Relaxed surfaces of HgGeCu2Te4 (I-42m)

Miller indices refer to the conventional cell with roughly a = 6.2 Å, c = 12.0 Å. A slab's termination, or an adsorbate's site, needn't be the most stable one. Unless it was free, the lattice is the bulk crystal's, which may come from another functional.

A (112) slab with H added as an adsorbate (6 Cu, 3 Ge, 1 H, 3 Hg and 12 Te atoms), relaxed in RPBE with the first 16 atoms held:
25
Lattice="7.5965 0 0 0 8.9719 0 0 0 22.5022" pbc="T T F"
Ge 7.168 0 5.347
Cu 3.411 2.162 6.425
Hg 7.118 4.486 6.399
Cu 3.411 6.809 6.425
Te 2.084 0 6.529
Te 2.384 4.486 6.732
Te 5.917 1.985 6.854
Te 5.917 6.987 6.854
Hg 2.298 0 9.5
Cu 6.097 2.243 9.5
Ge 2.298 4.486 9.5
Cu 6.097 6.729 9.5
Te 4.912 4.486 10.2
Te 5.071 0 10.417
Te 0.929 2.377 10.502
Te 0.929 6.594 10.502
Ge 4.972 0 13.122
Cu 1.182 2.134 13.147
Cu 1.182 6.838 13.147
Hg 4.769 4.486 13.209
Te 0.114 4.486 13.846
Te 7.511 0 13.974
Te 3.593 2.039 14.185
Te 3.593 6.933 14.185
H 7.567 4.486 15.526

A (112) slab with H added as an adsorbate (6 Cu, 3 Ge, 1 H, 3 Hg and 12 Te atoms), relaxed in RPBE with the first 16 atoms held:
25
Lattice="7.5965 0 0 0 8.9719 0 0 0 22.5022" pbc="T T F"
Ge 7.168 0 5.347
Cu 3.411 2.162 6.425
Hg 7.118 4.486 6.399
Cu 3.411 6.809 6.425
Te 2.084 0 6.529
Te 2.384 4.486 6.732
Te 5.917 1.985 6.854
Te 5.917 6.987 6.854
Hg 2.298 0 9.5
Cu 6.097 2.243 9.5
Ge 2.298 4.486 9.5
Cu 6.097 6.729 9.5
Te 4.912 4.486 10.2
Te 5.071 0 10.417
Te 0.929 2.377 10.502
Te 0.929 6.594 10.502
Cu 1.396 1.832 12.994
Cu 1.118 6.803 13.143
Ge 4.968 8.963 13.121
Hg 4.943 4.547 13.246
H 0.657 3.458 13.544
Te 7.498 8.953 13.992
Te 3.553 6.939 14.14
Te 3.675 2.069 14.172
Te 7.595 4.815 14.414

A (112) slab with CO added as an adsorbate (1 C, 6 Cu, 3 Ge, 3 Hg, 1 O and 12 Te atoms), relaxed in RPBE with the first 16 atoms held:
26
Lattice="7.5965 0 0 0 8.9719 0 0 0 22.5022" pbc="T T F"
Te 3.622 2.076 5.87
Te 0.234 4.486 5.944
Te 3.622 6.896 5.87
Te 7.555 0 6.104
Hg 5.087 4.486 6.68
Ge 4.971 0 6.882
Cu 1.169 2.23 6.856
Cu 1.169 6.742 6.856
Te 0.929 2.377 9.5
Te 0.929 6.594 9.5
Te 5.071 0 9.585
Te 4.912 4.486 9.802
Hg 2.298 0 10.502
Cu 6.097 2.243 10.502
Ge 2.298 4.486 10.502
Cu 6.097 6.729 10.502
Te 5.843 1.998 13.148
Te 5.91 6.991 13.144
Te 2.388 4.511 13.24
Te 2.107 0.102 13.438
Cu 3.377 6.866 13.534
Hg 7.122 4.474 13.559
Cu 3.451 2.237 14.268
Ge 7.19 0.026 14.606
C 3.454 2.396 16.119
O 3.47 2.416 17.27

A (112) slab with CO added as an adsorbate (1 C, 6 Cu, 3 Ge, 3 Hg, 1 O and 12 Te atoms), relaxed in RPBE with the first 16 atoms held:
26
Lattice="7.5965 0 0 0 8.9719 0 0 0 22.5022" pbc="T T F"
Ge 7.168 0 5.347
Cu 3.411 2.162 6.425
Hg 7.118 4.486 6.399
Cu 3.411 6.809 6.425
Te 2.084 0 6.529
Te 2.384 4.486 6.732
Te 5.917 1.985 6.854
Te 5.917 6.987 6.854
Hg 2.298 0 9.5
Cu 6.097 2.243 9.5
Ge 2.298 4.486 9.5
Cu 6.097 6.729 9.5
Te 4.912 4.486 10.2
Te 5.071 0 10.417
Te 0.929 2.377 10.502
Te 0.929 6.594 10.502
Cu 1.397 2.734 13.022
Te 0.45 5.295 13.132
Ge 5.113 0.408 13.154
Hg 4.977 4.983 13.186
Te 0.009 0.747 14.062
Te 3.752 2.517 14.124
Te 3.989 7.362 14.483
Cu 1.284 7.358 14.562
C 0.884 7.088 16.377
O 0.605 6.942 17.481

A (112) slab (6 Cu, 3 Ge, 3 Hg and 12 Te atoms), relaxed in RPBE with the first 16 atoms held:
24
Lattice="7.5965 0 0 0 8.9719 0 0 0 22.5022" pbc="T T F"
Te 3.622 2.076 5.87
Te 0.234 4.486 5.944
Te 3.622 6.896 5.87
Te 7.555 0 6.104
Hg 5.087 4.486 6.68
Ge 4.971 0 6.882
Cu 1.169 2.23 6.856
Cu 1.169 6.742 6.856
Te 0.929 2.377 9.5
Te 0.929 6.594 9.5
Te 5.071 0 9.585
Te 4.912 4.486 9.802
Hg 2.298 0 10.502
Cu 6.097 2.243 10.502
Ge 2.298 4.486 10.502
Cu 6.097 6.729 10.502
Te 5.91 1.994 13.149
Te 5.913 6.996 13.147
Te 2.381 4.5 13.272
Te 2.083 0.015 13.477
Cu 3.408 2.179 13.589
Hg 7.119 4.494 13.598
Cu 3.409 6.824 13.578
Ge 7.164 0.01 14.656
